Relaxed crystal structures

HfGe2N4 (P-3m1), relaxed in r2SCAN+rVV10:
{"group": "P-3m1", "cell": {"a": 3.141, "c": 9.724}, "sites": [["Hf", "1a", 0, 0, 0], ["N", "2d", "1/3", "2/3", 0.1198], ["Ge", "2d", "1/3", "2/3", 0.3107], ["N", "2d", "2/3", "1/3", 0.3659]]}

BeGeN2 (P-4m2), relaxed in r2SCAN+rVV10:
{"group": "P-4m2", "cell": {"a": 2.978, "c": 4.127}, "sites": [["Be", "1a", 0, 0, 0], ["Ge", "1c", 0.5, 0.5, 0.5], ["N", "2g", 0, 0.5, 0.2321]]}

GeSiC2 (P-4m2), relaxed in r2SCAN+rVV10:
{"group": "P-4m2", "cell": {"a": 3.152, "c": 4.449}, "sites": [["Si", "1a", 0, 0, 0], ["Ge", "1c", 0.5, 0.5, 0.5], ["C", "2g", 0, 0.5, 0.2363]]}

GeSiN2 (P3m1), relaxed in r2SCAN+rVV10:
{"group": "P3m1", "cell": {"a": 2.97, "c": 6.594}, "sites": [["Si", "1a", 0, 0, 0.082], ["Ge", "1a", 0, 0, 0.4527], ["N", "1b", "1/3", "2/3", 0.011], ["N", "1c", "2/3", "1/3", 0.5585]]}

MgGeN2 (P-4m2), relaxed in r2SCAN+rVV10:
{"group": "P-4m2", "cell": {"a": 3.111, "c": 4.78}, "sites": [["Mg", "1a", 0, 0, 0], ["Ge", "1c", 0.5, 0.5, 0.5], ["N", "2g", 0, 0.5, 0.2771]]}

BeGeN2 (Pmc21), relaxed in r2SCAN+rVV10:
{"group": "Pmc2_1", "cell": {"a": 2.973, "b": 5.094, "c": 4.826}, "sites": [["Be", "2a", 0, 0.3354, 0], ["Ge", "2b", 0.5, 0.8248, 0.0008], ["N", "2a", 0, 0.3474, 0.365], ["N", "2b", 0.5, 0.8248, 0.3869]]}
